Crystal record: SrCa2Tl4O9 (R32)

This crystal was modelled from Ba3In4O9 (R32; itself a constructed crystal) by replacing Ba by Sr, then replacing 66.7% of the Sr by Ca in an ordered pattern, then replacing In by Tl.

Structure relaxed by r2SCAN in the program VASP. Also run on that structure: G0W0@PBE (VASP). Relaxed separately: PBEsol (VASP).

Computing times, on virtual CPUs of a shared Intel Xeon server
Method | k-points | One run
r2SCAN (VASP) | 5×5×5 | not given
r2SCAN (GPAW) | 5×5×5 | 27 min on 8 CPUs
PBEsol (VASP) | 5×5×5 | not given
rSCAN (VASP) | 5×5×5 | not given
TASK (VASP) | 5×5×5 | not given
HSE06 (VASP) | 3×3×3 | not given
G0W0@PBE (VASP) | 3×3×3 | not given
evGW0@r2SCAN (VASP) | 2×2×2 | not given
One run is the wall time to compute the 16-atom cell from scratch, at fixed geometry with those k-points, plus any analysis of its bands, orbitals and charges, which differs between methods. Semilocal runs correct the energies, forces and stresses of HSE06 (VASP) for a coarse k-mesh, and a single run's time leaves them out.

A machine-learned potential finds that this structure, once disturbed, distorts and gains at least 52 meV per atom. The G0W0@PBE gap is rough, as its basis and k-mesh aren't fully converged. Spin-orbit coupling is left out of the properties listed below, though the crystal holds Tl.

Property | Method and value
Band gap (eV) | r2SCAN gives 0.52, G0W0@PBE gives 0.91, PBEsol gives 0.30
Formation energy (eV/atom) | r2SCAN gives −1.623, PBEsol gives −1.526
Volume per atom (Å³) | r2SCAN gives 15.43, PBEsol gives 15.28
Harmonic-mean electron mass (m_e) | r2SCAN gives 0.311, PBEsol gives 0.303

In r2SCAN the gap is nearly direct; the valence edge is mainly O p; the conduction edge is mainly O p and Tl s. The self-consistent evGW0@r2SCAN in the program VASP gives a band gap of 1.09 eV. The hybrid HSE06 in the program VASP disagrees on the band gap, giving 1.17 eV.

At 0 K, the machine-learned potential MACE-MPA-0+D3(BJ) finds it unstable, with imaginary vibration at the zone centre (down to 80i cm⁻¹).

Trigonal, R32 (No. 155, hexagonal axes), with a = 5.850 Å, c = 24.996 Å
O 9d (0, 0.4105, 0), 18f (0.3477, 0.3036, 0.1097)
Tl 6c (0, 0, 0.1557), 6c (0, 0, 0.2794)
Sr 3a (0, 0, 0)
Ca 6c (0, 0, 0.4065)